Relaxed structures from a DFT study of As on C's site at the triple Shockley stacking fault (5,3) on (0001) in SiC (P63mc); 4H polytype

They can include metastable forms, forms that only their symmetry keeps from distorting, and reference structures, such as a clean host or a free molecule. Many lattices were held, and may come from another functional. Learned potentials proposed many of the starting structures, and made any amorphous part.

A periodic cell with the fault and a point defect at one site (1 As, 143 C and 144 Si atoms, charge +1), relaxed in r2SCAN:
288
Lattice="9.2277 -5.3276 0 0 10.6552 0 -1.538 -0.8879 30.1988" pbc="T T T"
Si 4.614 -2.664 0.013
Si 7.69 -2.664 0.013
Si 0 -0.001 0.013
Si 3.076 0 0.013
Si 6.152 0 0.013
Si 1.538 2.663 0.013
Si 4.614 2.663 0.013
Si 7.69 2.663 0.013
Si 0.001 5.327 0.013
Si 3.077 5.327 0.013
Si 6.152 5.327 0.013
Si 1.538 7.991 0.013
C 4.614 -2.664 1.902
C 7.69 -2.664 1.901
C 0.001 0 1.902
C 3.077 0 1.902
C 6.153 0 1.901
C 1.539 2.664 1.902
C 4.615 2.664 1.901
C 7.69 2.664 1.902
C 0.001 5.327 1.902
C 3.077 5.327 1.901
C 6.152 5.327 1.902
C 1.539 7.991 1.901
Si 6.153 -3.552 2.523
Si 1.538 -0.888 2.523
Si 4.615 -0.888 2.523
Si 7.69 -0.888 2.523
Si 0.001 1.776 2.523
Si 3.077 1.776 2.523
Si 6.153 1.775 2.523
Si 1.539 4.44 2.523
Si 4.614 4.44 2.523
Si 7.69 4.439 2.523
Si 0.001 7.103 2.523
Si 3.077 7.103 2.523
C 6.152 -3.552 4.407
C 1.538 -0.888 4.407
C 4.615 -0.888 4.407
C 7.69 -0.888 4.407
C 0 1.775 4.407
C 3.076 1.776 4.407
C 6.152 1.775 4.407
C 1.538 4.44 4.407
C 4.614 4.44 4.407
C 7.69 4.439 4.407
C 0 7.103 4.407
C 3.076 7.103 4.407
Si 7.69 -4.44 5.034
Si 3.076 -1.776 5.033
Si 6.152 -1.777 5.034
Si 1.538 0.887 5.033
Si 4.614 0.887 5.034
Si 7.691 0.887 5.034
Si 0.001 3.551 5.033
Si 3.076 3.552 5.033
Si 6.152 3.551 5.033
Si 1.538 6.216 5.034
Si 4.614 6.216 5.034
Si 0 8.879 5.034
C 7.689 -4.441 6.927
C 3.076 -1.775 6.924
C 6.153 -1.777 6.927
C 1.538 0.887 6.926
C 4.614 0.888 6.926
C 7.691 0.887 6.926
C 0.001 3.551 6.924
C 3.076 3.552 6.926
C 6.151 3.551 6.924
C 1.538 6.216 6.927
C 4.614 6.216 6.927
C -0.001 8.879 6.927
Si 6.152 -3.552 7.546
Si 1.538 -0.889 7.543
Si 4.615 -0.888 7.543
Si 7.692 -0.89 7.543
Si 0 1.775 7.543
Si 3.076 1.776 7.542
Si 6.153 1.775 7.543
Si 1.538 4.44 7.543
Si 4.614 4.44 7.543
Si 7.687 4.438 7.543
Si 0 7.103 7.546
Si 3.076 7.106 7.543
C 6.152 -3.552 9.438
C 1.536 -0.889 9.432
C 4.616 -0.888 9.432
C 7.696 -0.891 9.431
C -0.001 1.774 9.432
C 3.076 1.776 9.432
C 6.154 1.774 9.432
C 1.539 4.442 9.432
C 4.614 4.442 9.432
C 7.685 4.436 9.431
C 0.001 7.103 9.438
C 3.077 7.11 9.431
Si -0.007 -0.005 10.043
Si 3.076 -0.002 10.046
Si 6.16 -0.004 10.043
Si 1.536 2.665 10.046
Si 4.616 2.665 10.046
Si 3.076 5.337 10.043
Si 4.615 -2.662 10.056
Si 7.692 -2.665 10.056
Si 7.689 2.662 10.056
Si 0.002 5.327 10.056
Si 6.151 5.327 10.056
Si 1.538 7.993 10.056
C -0.016 -0.01 11.929
C 3.077 -0.002 11.94
C 6.17 -0.009 11.929
C 1.537 2.665 11.94
C 4.617 2.665 11.939
C 3.078 5.348 11.929
C 4.617 -2.66 11.951
C 7.693 -2.667 11.951
C 7.689 2.661 11.951
C 0.005 5.327 11.951
C 6.149 5.327 11.951
C 1.538 7.995 11.951
Si 1.514 0.874 12.524
Si 4.64 0.874 12.524
Si 3.077 3.581 12.524
Si 7.687 -4.442 12.569
Si 3.077 -1.776 12.57
Si 6.158 -1.778 12.569
Si 7.695 0.886 12.569
Si 0.001 3.553 12.57
Si 6.154 3.552 12.57
Si 1.54 6.221 12.569
Si 4.615 6.221 12.569
Si -0.003 8.877 12.569
C 1.505 0.869 14.41
C 4.65 0.869 14.41
C 3.078 3.592 14.41
C 7.689 -4.442 14.467
C 3.078 -1.778 14.47
C 6.156 -1.776 14.467
C 7.693 0.886 14.467
C -0.001 3.553 14.47
C 6.156 3.553 14.47
C 1.541 6.219 14.467
C 4.615 6.219 14.467
C -0.001 8.879 14.467
Si 3.078 1.776 14.774
Si 6.153 -3.551 15.089
Si 1.539 -0.9 15.086
Si 4.616 -0.9 15.086
Si 7.688 -0.886 15.098
Si -0.01 1.782 15.086
Si 6.165 1.782 15.086
Si 1.529 4.447 15.086
Si 4.626 4.447 15.086
Si 7.695 4.442 15.098
Si 0.001 7.104 15.089
Si 3.078 7.1 15.098
C 6.153 -3.552 16.981
C 1.509 -0.942 16.991
C 4.645 -0.942 16.991
C 7.683 -0.884 16.994
C -0.061 1.777 16.99
As 3.076 1.776 16.969
C 6.214 1.777 16.991
C 7.699 4.444 16.994
C 1.507 4.493 16.99
C 4.647 4.493 16.991
C 0.001 7.104 16.981
C 3.077 7.095 16.994
Si 4.63 -2.704 17.629
Si 7.648 -2.657 17.629
Si -0.002 -0.002 17.642
Si 6.155 -0.001 17.642
Si 7.733 2.671 17.628
Si 3.077 5.331 17.642
Si -0.026 5.361 17.628
Si 6.18 5.361 17.629
Si 1.523 7.951 17.629
Si 3.077 -0.283 17.728
Si 1.294 2.805 17.728
Si 4.859 2.805 17.728
C 4.616 -2.672 19.524
C 7.682 -2.662 19.524
C 0.006 0.003 19.533
C 6.148 0.003 19.532
C 7.698 2.666 19.524
C -0.005 5.333 19.523
C 3.077 5.322 19.533
C 6.159 5.333 19.524
C 1.537 7.983 19.524
C 3.076 -0.04 19.572
C 1.504 2.683 19.572
C 4.649 2.683 19.571
Si 3.076 1.776 20.147
Si 6.152 -3.552 20.164
Si 1.525 -0.906 20.184
Si 4.628 -0.906 20.184
Si 7.688 -0.887 20.161
Si -0.022 1.773 20.184
Si 6.174 1.772 20.184
Si 7.692 4.44 20.161
Si 1.53 4.46 20.184
Si 4.623 4.46 20.184
Si 0 7.103 20.164
Si 3.077 7.101 20.161
C 6.152 -3.553 22.043
C 7.691 -0.89 22.041
C 3.076 1.775 22.029
C 7.689 4.438 22.041
C 0 7.103 22.043
C 3.076 7.104 22.041
C 1.532 -0.894 22.054
C 4.619 -0.894 22.054
C -0.008 1.773 22.054
C 6.159 1.773 22.054
C 1.536 4.446 22.054
C 4.615 4.446 22.054
Si 7.685 -4.444 22.681
Si 3.076 -1.779 22.679
Si 6.156 -1.779 22.681
Si 1.536 0.886 22.674
Si 4.615 0.886 22.674
Si 7.694 0.884 22.681
Si -0.002 3.552 22.679
Si 3.076 3.553 22.674
Si 6.153 3.552 22.679
Si 1.538 6.22 22.681
Si 4.613 6.22 22.681
Si -0.005 8.876 22.681
C 7.687 -4.442 24.557
C 3.076 -1.777 24.556
C 6.153 -1.778 24.557
C 1.538 0.887 24.552
C 4.613 0.887 24.552
C 7.691 0.886 24.557
C 3.075 3.55 24.552
C -0.001 3.551 24.556
C 6.152 3.551 24.556
C 1.537 6.216 24.557
C 4.613 6.216 24.557
C -0.002 8.877 24.557
Si 4.614 -2.664 25.191
Si 7.69 -2.666 25.191
Si -0.001 -0.001 25.189
Si 3.075 -0.001 25.188
Si 6.152 -0.001 25.189
Si 1.538 2.663 25.188
Si 4.613 2.663 25.188
Si 7.689 2.662 25.191
Si 0 5.326 25.191
Si 3.075 5.327 25.189
Si 6.151 5.326 25.191
Si 1.537 7.991 25.191
C 4.614 -2.664 27.076
C 7.69 -2.665 27.076
C 0.001 -0.001 27.074
C 3.076 -0.001 27.073
C 6.152 -0.001 27.074
C 1.538 2.663 27.073
C 4.614 2.663 27.073
C 7.69 2.663 27.076
C 0 5.327 27.076
C 3.076 5.326 27.074
C 6.152 5.327 27.076
C 1.538 7.991 27.076
Si 7.69 -4.441 27.701
Si 3.076 -1.776 27.701
Si 6.152 -1.776 27.701
Si 1.538 0.887 27.7
Si 4.614 0.887 27.7
Si 7.69 0.887 27.701
Si 0.001 3.551 27.701
Si 3.076 3.551 27.7
Si 6.152 3.551 27.701
Si 1.538 6.215 27.701
Si 4.614 6.215 27.701
Si 0 8.879 27.701
C 7.69 -4.44 29.581
C 3.076 -1.776 29.581
C 6.152 -1.776 29.581
C 1.538 0.887 29.581
C 4.614 0.887 29.581
C 7.69 0.887 29.581
C 0.001 3.551 29.581
C 3.076 3.551 29.581
C 6.152 3.551 29.581
C 1.539 6.215 29.581
C 4.614 6.215 29.581
C 0 8.879 29.581

A periodic cell with the fault and a point defect at one site (1 As, 143 C and 144 Si atoms, charge +1), relaxed in r2SCAN:
288
Lattice="9.2277 -5.3276 0 0 10.6552 0 -1.538 -0.8879 30.1988" pbc="T T T"
Si 4.614 -2.664 0.006
Si 7.69 -2.664 0.006
Si 0 0 0.006
Si 3.076 0 0.006
Si 6.152 0 0.006
Si 1.538 2.664 0.006
Si 4.614 2.664 0.006
Si 7.69 2.664 0.006
Si 0 5.328 0.006
Si 3.076 5.327 0.006
Si 6.152 5.327 0.006
Si 1.538 7.991 0.006
C 4.614 -2.664 1.896
C 7.69 -2.664 1.897
C 0 0 1.897
C 3.077 0 1.897
C 6.152 0 1.896
C 1.539 2.664 1.897
C 4.614 2.664 1.897
C 7.69 2.664 1.896
C 0.001 5.328 1.896
C 3.076 5.328 1.896
C 6.152 5.328 1.896
C 1.538 7.991 1.897
Si 6.152 -3.552 2.516
Si 1.538 -0.888 2.516
Si 4.615 -0.888 2.516
Si 7.69 -0.888 2.515
Si 0 1.776 2.516
Si 3.077 1.776 2.516
Si 6.153 1.775 2.515
Si 1.538 4.44 2.516
Si 4.614 4.44 2.516
Si 7.69 4.439 2.516
Si 0 7.103 2.516
Si 3.077 7.103 2.515
C 6.151 -3.553 4.402
C 1.538 -0.889 4.403
C 4.615 -0.889 4.403
C 7.69 -0.888 4.402
C 0 1.775 4.403
C 3.076 1.775 4.403
C 6.152 1.775 4.402
C 1.538 4.44 4.403
C 4.613 4.44 4.402
C 7.689 4.438 4.403
C -0.001 7.103 4.402
C 3.077 7.103 4.402
Si 7.689 -4.441 5.026
Si 3.076 -1.777 5.026
Si 6.154 -1.778 5.026
Si 1.538 0.887 5.026
Si 4.615 0.887 5.026
Si 7.69 0.887 5.029
Si 6.149 3.55 5.026
Si 0 3.552 5.026
Si 3.076 3.552 5.026
Si 1.538 6.218 5.026
Si 4.614 6.215 5.029
Si -0.001 8.878 5.026
C 7.688 -4.442 6.921
C 3.078 -1.777 6.921
C 6.157 -1.78 6.919
C 1.538 0.887 6.921
C 4.615 0.885 6.921
C 7.689 0.887 6.925
C 6.146 3.548 6.919
C 0 3.553 6.921
C 3.075 3.553 6.921
C 1.538 6.221 6.919
C 4.613 6.214 6.926
C -0.003 8.878 6.921
Si 6.152 -3.554 7.542
Si 1.538 -0.891 7.532
Si 4.621 -0.893 7.53
Si 7.691 -0.889 7.541
Si -0.002 1.776 7.532
Si 3.077 1.776 7.532
Si 6.15 1.774 7.541
Si 1.538 4.447 7.529
Si 4.612 4.438 7.541
Si 7.682 4.434 7.529
Si -0.001 7.104 7.542
Si 3.076 7.104 7.542
C 6.154 -3.556 9.436
C 1.538 -0.891 9.425
C 4.63 -0.898 9.415
C 7.693 -0.89 9.436
C -0.002 1.776 9.425
C 3.077 1.776 9.425
C 6.15 1.772 9.436
C 4.61 4.438 9.436
C 7.673 4.429 9.415
C 1.538 4.458 9.415
C -0.001 7.105 9.436
C 3.077 7.105 9.436
Si -0.024 -0.015 10.011
Si 3.1 -0.015 10.011
Si 1.538 2.691 10.011
Si 4.618 -2.667 10.055
Si 7.689 -2.665 10.055
Si 6.156 -0.003 10.055
Si 4.614 2.663 10.055
Si 7.686 2.66 10.055
Si 0 5.331 10.055
Si 3.076 5.331 10.055
Si 6.148 5.324 10.055
Si 1.538 7.99 10.055
C -0.033 -0.02 11.898
C 3.11 -0.02 11.898
C 1.538 2.702 11.898
C 4.617 -2.666 11.953
C 7.688 -2.664 11.954
C 6.154 -0.003 11.952
C 4.617 2.664 11.954
C 7.687 2.662 11.952
C 0.001 5.329 11.952
C 3.076 5.33 11.952
C 6.15 5.325 11.952
C 1.538 7.988 11.954
Si 1.539 0.887 12.27
Si 7.679 -4.435 12.572
Si 3.077 -1.79 12.572
Si 6.149 -1.775 12.582
Si 4.626 0.894 12.572
Si 7.69 0.887 12.577
Si -0.011 3.558 12.572
Si 3.088 3.558 12.572
Si 6.155 3.553 12.582
Si 1.538 6.211 12.582
Si 4.614 6.215 12.577
Si 0 8.865 12.572
C 7.628 -4.439 14.477
C 3.106 -1.831 14.477
C 6.145 -1.772 14.477
As 1.539 0.887 14.468
C 4.677 0.889 14.477
C 7.691 0.887 14.471
C -0.032 3.603 14.477
C 3.109 3.604 14.477
C 6.159 3.555 14.477
C 1.539 6.207 14.477
C 4.615 6.215 14.471
C -0.029 8.824 14.477
Si 6.11 -3.543 15.112
Si 4.618 -0.891 15.119
Si 7.661 -0.857 15.112
Si 6.195 1.785 15.111
Si 1.539 4.443 15.119
Si 7.686 4.436 15.119
Si 4.644 4.471 15.111
Si -0.012 7.061 15.112
Si 3.089 7.062 15.112
Si 1.538 -1.172 15.212
Si -0.245 1.917 15.212
Si 3.323 1.917 15.212
C 6.145 -3.546 17.001
C 4.614 -0.888 17
C 7.682 -0.885 17.001
C 6.161 1.781 17.001
C 1.539 4.438 17
C 4.624 4.444 17.001
C 7.692 4.44 17
C 0.002 7.094 17.001
C 3.076 7.094 17.001
C 1.539 -0.927 17.051
C -0.032 1.795 17.051
C 3.11 1.795 17.051
Si 4.608 -2.666 17.643
Si -0.009 -0.006 17.648
Si 3.087 -0.006 17.648
Si 6.151 0.007 17.643
Si 1.539 2.675 17.648
Si 7.698 2.662 17.643
Si -0.004 5.322 17.643
Si 3.082 5.322 17.643
Si 6.155 5.334 17.643
Si 7.661 -2.647 17.678
Si 4.645 2.681 17.678
Si 1.539 7.957 17.678
C 4.611 -2.664 19.529
C 7.679 -2.657 19.549
C 0.002 0 19.53
C 3.077 0 19.53
C 6.151 0.004 19.529
C 1.539 2.663 19.53
C 4.627 2.671 19.549
C 7.695 2.664 19.529
C -0.001 5.324 19.529
C 3.079 5.324 19.529
C 6.155 5.331 19.529
C 1.539 7.978 19.549
Si 6.147 -3.551 20.168
Si 1.539 -0.891 20.162
Si 4.615 -0.888 20.161
Si 7.687 -0.883 20.168
Si -0.001 1.777 20.162
Si 3.08 1.777 20.162
Si 6.159 1.777 20.168
Si 1.539 4.439 20.161
Si 4.619 4.445 20.168
Si 7.691 4.44 20.161
Si -0.001 7.097 20.168
Si 3.079 7.098 20.168
C 6.15 -3.552 22.044
C 1.539 -0.889 22.04
C 4.614 -0.888 22.039
C 7.689 -0.886 22.044
C 0 1.776 22.04
C 3.077 1.776 22.04
C 6.155 1.775 22.044
C 1.539 4.439 22.039
C 4.615 4.442 22.044
C 7.69 4.439 22.039
C -0.001 7.101 22.044
C 3.078 7.101 22.044
Si 7.69 -4.44 22.67
Si 3.077 -1.777 22.67
Si 6.152 -1.776 22.672
Si 1.539 0.888 22.669
Si 4.615 0.888 22.67
Si 7.69 0.888 22.677
Si 0 3.552 22.67
Si 3.077 3.552 22.67
Si 6.153 3.552 22.672
Si 1.539 6.214 22.672
Si 4.614 6.215 22.677
Si 0 8.879 22.67
C 7.69 -4.44 24.55
C 3.076 -1.776 24.55
C 1.538 0.888 24.549
C 4.614 0.888 24.55
C 0 3.552 24.55
C 3.076 3.552 24.55
C 0 8.879 24.55
C 6.152 -1.776 24.551
C 7.69 0.888 24.554
C 6.152 3.552 24.551
C 1.538 6.215 24.551
C 4.614 6.215 24.554
Si 4.614 -2.664 25.184
Si 7.69 -2.664 25.182
Si 0 0 25.182
Si 3.076 0 25.182
Si 6.152 0 25.184
Si 1.538 2.664 25.182
Si 4.614 2.664 25.182
Si 7.69 2.664 25.184
Si 0 5.327 25.184
Si 3.076 5.327 25.184
Si 6.152 5.328 25.184
Si 1.538 7.991 25.182
C 4.614 -2.664 27.07
C 7.69 -2.664 27.07
C 0 0 27.069
C 3.076 0 27.069
C 6.152 0 27.07
C 1.538 2.664 27.069
C 4.614 2.664 27.07
C 7.69 2.664 27.07
C 0 5.327 27.07
C 3.076 5.327 27.07
C 6.152 5.328 27.07
C 1.538 7.991 27.07
Si 7.69 -4.44 27.694
Si 3.076 -1.776 27.693
Si 6.152 -1.776 27.694
Si 1.538 0.888 27.693
Si 4.614 0.888 27.693
Si 7.69 0.888 27.693
Si 0 3.551 27.693
Si 3.076 3.551 27.694
Si 6.152 3.552 27.694
Si 1.538 6.216 27.694
Si 4.614 6.215 27.693
Si 0 8.879 27.694
C 7.69 -4.44 29.576
C 3.076 -1.776 29.576
C 6.152 -1.776 29.576
C 1.538 0.888 29.576
C 4.614 0.888 29.576
C 7.69 0.888 29.576
C 0 3.551 29.576
C 3.076 3.551 29.576
C 6.152 3.552 29.576
C 1.538 6.216 29.576
C 4.614 6.215 29.576
C 0 8.879 29.576

A periodic cell with the fault and a point defect at one site (1 As, 143 C and 144 Si atoms, charge +1), relaxed in r2SCAN:
288
Lattice="9.2277 -5.3276 0 0 10.6552 0 -1.538 -0.8879 30.1988" pbc="T T T"
Si 4.614 -2.665 0.02
Si 7.69 -2.665 0.019
Si 0 -0.001 0.019
Si 3.076 -0.001 0.019
Si 6.152 -0.001 0.02
Si 1.538 2.663 0.019
Si 4.614 2.663 0.019
Si 7.689 2.663 0.02
Si 0 5.327 0.02
Si 3.076 5.327 0.02
Si 6.152 5.326 0.02
Si 1.538 7.991 0.019
C 4.615 -2.664 1.906
C 7.691 -2.664 1.906
C 0.001 -0.001 1.906
C 3.077 -0.001 1.906
C 6.153 -0.001 1.907
C 1.539 2.663 1.906
C 4.615 2.663 1.906
C 7.691 2.663 1.906
C 0.001 5.327 1.906
C 3.077 5.327 1.907
C 6.153 5.327 1.907
C 1.539 7.991 1.906
Si 6.153 -3.552 2.53
Si 1.539 -0.888 2.53
Si 4.615 -0.889 2.53
Si 7.691 -0.889 2.53
Si 0.001 1.775 2.529
Si 3.077 1.775 2.53
Si 6.153 1.775 2.53
Si 1.539 4.439 2.53
Si 4.615 4.439 2.53
Si 7.691 4.439 2.53
Si 0.001 7.103 2.53
Si 3.077 7.103 2.53
C 6.153 -3.553 4.412
C 1.539 -0.889 4.412
C 4.615 -0.889 4.413
C 7.691 -0.889 4.412
C 0.001 1.775 4.412
C 3.077 1.775 4.412
C 6.153 1.775 4.412
C 1.539 4.439 4.413
C 4.615 4.439 4.412
C 7.691 4.439 4.412
C 0.001 7.103 4.412
C 3.077 7.103 4.412
Si 7.691 -4.441 5.04
Si 3.077 -1.777 5.041
Si 6.153 -1.777 5.041
Si 1.539 0.887 5.04
Si 4.615 0.887 5.041
Si 7.69 0.887 5.041
Si 0.001 3.551 5.041
Si 3.077 3.551 5.041
Si 6.152 3.551 5.041
Si 1.539 6.215 5.041
Si 4.615 6.214 5.041
Si 0.001 8.879 5.04
C 7.691 -4.441 6.93
C 3.077 -1.777 6.932
C 6.153 -1.777 6.931
C 1.538 0.887 6.93
C 4.614 0.886 6.931
C 7.69 0.887 6.931
C 0.001 3.551 6.932
C 3.076 3.551 6.931
C 6.152 3.55 6.932
C 1.539 6.215 6.931
C 4.615 6.214 6.931
C 0.001 8.879 6.93
Si 6.153 -3.553 7.55
Si 3.076 1.774 7.55
Si 0.001 7.103 7.55
Si 1.539 -0.889 7.55
Si 4.615 -0.889 7.551
Si 7.69 -0.888 7.551
Si 0.001 1.775 7.55
Si 6.152 1.774 7.551
Si 1.539 4.439 7.551
Si 4.614 4.438 7.551
Si 7.69 4.438 7.55
Si 3.077 7.102 7.551
C 6.154 -3.553 9.436
C 1.539 -0.889 9.437
C 4.616 -0.89 9.439
C 7.691 -0.887 9.439
C 0.001 1.775 9.437
C 3.075 1.774 9.436
C 6.151 1.774 9.439
C 1.539 4.44 9.439
C 4.614 4.438 9.439
C 7.69 4.438 9.437
C 0.001 7.104 9.436
C 3.078 7.102 9.439
Si 4.618 -2.666 10.057
Si 7.691 -2.664 10.057
Si 0.001 -0.001 10.056
Si 3.078 -0.001 10.056
Si 6.153 -0.001 10.061
Si 1.539 2.664 10.056
Si 4.612 2.661 10.057
Si 7.69 2.662 10.057
Si 0.001 5.33 10.057
Si 3.077 5.327 10.061
Si 6.152 5.326 10.057
Si 1.54 7.99 10.057
C 4.622 -2.668 11.946
C 7.692 -2.662 11.946
C 0.002 -0.001 11.946
C 3.079 -0.002 11.946
C 1.539 2.665 11.946
C 4.609 2.66 11.946
C 7.689 2.663 11.946
C 0.002 5.334 11.946
C 6.152 5.325 11.946
C 1.542 7.991 11.946
C 6.153 0 11.954
C 3.078 5.327 11.954
Si 7.69 -4.439 12.559
Si 3.085 -1.781 12.557
Si 6.156 -1.777 12.571
Si 1.541 0.889 12.559
Si 4.613 0.886 12.571
Si 7.691 0.89 12.571
Si 6.145 3.547 12.557
Si 0.002 3.56 12.557
Si 3.075 3.55 12.571
Si 1.54 6.217 12.571
Si 4.617 6.214 12.571
Si 0.002 8.877 12.559
C 3.095 -1.786 14.444
C 6.137 3.542 14.444
C 0.002 3.571 14.444
C 7.69 -4.439 14.452
C 6.158 -1.778 14.467
C 1.541 0.889 14.452
C 4.612 0.885 14.467
C 7.691 0.893 14.467
C 3.073 3.55 14.467
C 1.541 6.22 14.467
C 4.62 6.212 14.467
C 0.002 8.878 14.452
Si 1.563 -0.902 15.037
Si 0.002 1.803 15.036
Si 7.668 4.426 15.037
Si 6.156 -3.553 15.087
Si 4.62 -0.892 15.083
Si 7.692 -0.882 15.083
Si 3.075 1.774 15.087
Si 6.148 1.773 15.083
Si 1.539 4.446 15.083
Si 4.611 4.436 15.083
Si 0.002 7.106 15.087
Si 3.083 7.101 15.083
C 1.571 -0.907 16.92
C 0.001 1.813 16.92
C 7.658 4.42 16.92
C 6.159 -3.555 16.99
C 4.62 -0.894 16.979
C 7.694 -0.882 16.979
C 3.072 1.772 16.99
C 6.146 1.774 16.979
C 1.537 4.446 16.979
C 4.61 4.434 16.979
C 0.001 7.109 16.99
C 3.084 7.102 16.979
Si 0.001 -0.001 17.3
Si 4.619 -2.667 17.614
Si 7.691 -2.652 17.604
Si 3.087 -0.007 17.604
Si 6.153 -0.001 17.608
Si 1.539 2.675 17.604
Si 4.611 2.661 17.614
Si 7.68 2.657 17.604
Si 0.001 5.332 17.615
Si 3.077 5.327 17.608
Si 6.143 5.321 17.604
Si 1.55 7.985 17.604
C 4.624 -2.67 19.514
C 7.666 -2.608 19.513
As 0 -0.001 19.508
C 3.137 -0.008 19.513
C 6.152 -0.001 19.508
C 7.653 2.614 19.513
C 1.563 2.72 19.513
C 4.604 2.658 19.514
C 0 5.338 19.514
C 3.076 5.327 19.508
C 6.091 5.319 19.513
C 1.575 7.942 19.513
Si 4.657 -0.901 20.148
Si 7.679 -0.846 20.148
Si 6.12 1.744 20.147
Si 4.571 4.427 20.147
Si 1.549 4.482 20.148
Si 3.108 7.072 20.148
Si 6.152 -3.553 20.15
Si 3.076 1.775 20.15
Si 0 7.103 20.15
Si 1.785 -1.031 20.252
Si 0 2.06 20.252
Si 7.443 4.296 20.252
C 6.153 -3.554 22.033
C 4.621 -0.895 22.037
C 7.69 -0.879 22.037
C 3.073 1.773 22.033
C 6.142 1.771 22.037
C 1.536 4.449 22.037
C 4.605 4.432 22.037
C -0.001 7.105 22.033
C 3.085 7.098 22.037
C 1.571 -0.909 22.09
C -0.001 1.814 22.091
C 7.655 4.419 22.091
Si 7.679 -4.435 22.682
Si 3.106 -1.795 22.71
Si 6.158 -1.777 22.673
Si 1.547 0.893 22.682
Si 4.61 0.88 22.673
Si 7.685 0.893 22.673
Si 6.12 3.533 22.71
Si -0.001 3.586 22.71
Si 3.068 3.551 22.673
Si 1.541 6.22 22.673
Si 4.616 6.208 22.673
Si -0.001 8.866 22.682
C 7.688 -4.441 24.557
C 3.087 -1.784 24.574
C 6.154 -1.778 24.553
C 1.537 0.887 24.557
C 4.61 0.884 24.553
C 7.688 0.89 24.553
C 3.071 3.549 24.553
C 6.138 3.543 24.574
C -0.001 3.565 24.574
C 1.538 6.218 24.553
C 4.615 6.212 24.553
C -0.001 8.878 24.557
Si 4.622 -2.67 25.2
Si 7.689 -2.662 25.196
Si -0.001 -0.001 25.192
Si 3.077 -0.003 25.196
Si 6.151 -0.001 25.19
Si 1.536 2.665 25.196
Si 4.604 2.657 25.2
Si 7.686 2.662 25.196
Si -0.001 5.337 25.2
Si 3.075 5.326 25.19
Si 6.149 5.325 25.196
Si 1.539 7.989 25.196
C 4.617 -2.667 27.082
C 7.689 -2.665 27.079
C -0.001 -0.001 27.076
C 3.075 -0.001 27.079
C 6.151 -0.001 27.076
C 1.537 2.663 27.079
C 4.61 2.661 27.082
C 7.689 2.663 27.079
C -0.001 5.331 27.082
C 3.075 5.327 27.076
C 6.151 5.326 27.079
C 1.538 7.991 27.079
Si 7.69 -4.441 27.706
Si 3.077 -1.778 27.706
Si 6.153 -1.777 27.708
Si 1.537 0.887 27.706
Si 4.613 0.886 27.708
Si 7.688 0.888 27.708
Si 6.15 3.55 27.706
Si 0 3.552 27.706
Si 3.074 3.551 27.708
Si 1.538 6.216 27.708
Si 4.614 6.213 27.708
Si 0 8.879 27.706
C 7.69 -4.441 29.585
C 3.076 -1.777 29.585
C 6.152 -1.776 29.586
C 1.538 0.887 29.585
C 4.614 0.886 29.586
C 7.689 0.887 29.586
C 0 3.552 29.585
C 3.075 3.551 29.586
C 6.151 3.551 29.585
C 1.539 6.215 29.586
C 4.614 6.214 29.586
C 0 8.879 29.585
